Relaxed point defects in Y3Zn7Ga4 (C2/m)

Each is one defect in a periodic cell, named by the atoms that it adds and removes. Nearby atoms may have rearranged, and its site needn't be the most stable one. Unless it was free, the lattice is the bulk crystal's, which may come from another functional.

One interstitial Al atom (AlGa20Y15Zn35), relaxed in r2SCAN with the lattice free:
71
Lattice="-5.8029 -0.0012 7.7827 7.8716 -10.4679 -0.1344 19.8794 -20.937 15.0298" pbc="T T T"
Ga 4.744 -6.378 0.604
Zn 6.209 -8.683 2.036
Ga 0.815 -2.224 2.126
Y 3.108 -4.368 2.346
Zn 7.702 -10.596 3.1
Zn 10.039 -12.626 4.228
Zn 1.779 -6.374 4.337
Zn 4.185 -6.373 4.618
Y 6.751 -8.39 5.101
Zn 11.531 -14.531 5.27
Ga 9.053 -10.532 5.337
Y -1.052 -2.165 5.293
Zn 3.658 -8.684 5.42
Ga 1.164 -4.228 5.487
Ga 5.056 -10.599 6.532
Ga 12.995 -16.847 6.718
Zn 7.542 -10.537 7.335
Zn -0.346 -4.21 7.424
Y 9.903 -12.652 7.486
Y 2.032 -6.386 7.62
Zn 12.281 -14.677 7.681
Zn 4.407 -8.541 7.824
Zn -3.472 -2.225 7.914
Ga 14.785 -18.941 8.492
Ga 6.883 -12.625 8.601
Ga 10.771 -14.696 9.618
Zn 8.275 -14.531 9.701
Y 12.989 -16.844 9.778
Zn 8.209 -10.583 9.822
Ga 2.897 -8.525 9.758
Y 5.107 -10.591 9.942
Zn -0.122 -6.374 10.621
Zn 9.767 -12.626 10.743
Zn 10.157 -16.843 10.768
Zn 14.873 -18.949 11.243
Zn 7.002 -12.652 11.377
Zn 12.119 -18.923 11.895
Zn 12.119 -14.77 11.892
Y 16.768 -21.059 12.678
Ga 18.991 -23.16 12.846
Zn 13.694 -16.851 12.764
Y 8.827 -14.838 12.759
Zn 5.795 -10.583 12.933
Ga 11.185 -16.846 13.074
Ga 14.961 -18.942 13.994
Ga 7.121 -12.625 14.153
Zn 25.339 -29.477 14.662
Zn 17.476 -23.161 14.84
Y 19.843 -25.193 15
Y 19.843 -21.036 15.001
Zn 9.67 -16.847 15.029
Zn 22.145 -27.315 15.105
Y 11.972 -18.965 15.134
Zn 14.333 -21.006 15.285
Ga 16.819 -21.067 16.088
Ga 8.985 -14.752 16.276
Ga 20.63 -27.315 17.061
Zn 18.154 -23.107 17.323
Ga 12.822 -21.001 17.283
Y 22.996 -29.327 17.385
Y 15.055 -23.102 17.461
Zn 10.25 -16.852 17.506
Zn 19.695 -25.239 18.243
Zn 11.824 -18.923 18.374
Zn 16.942 -25.235 18.892
Al 16.941 -21.042 18.892
Zn 14.173 -21.066 19.52
Y 18.826 -27.313 20.357
Ga 21.047 -29.462 20.511
Zn 15.729 -23.108 20.461
Ga 17.027 -25.22 21.642
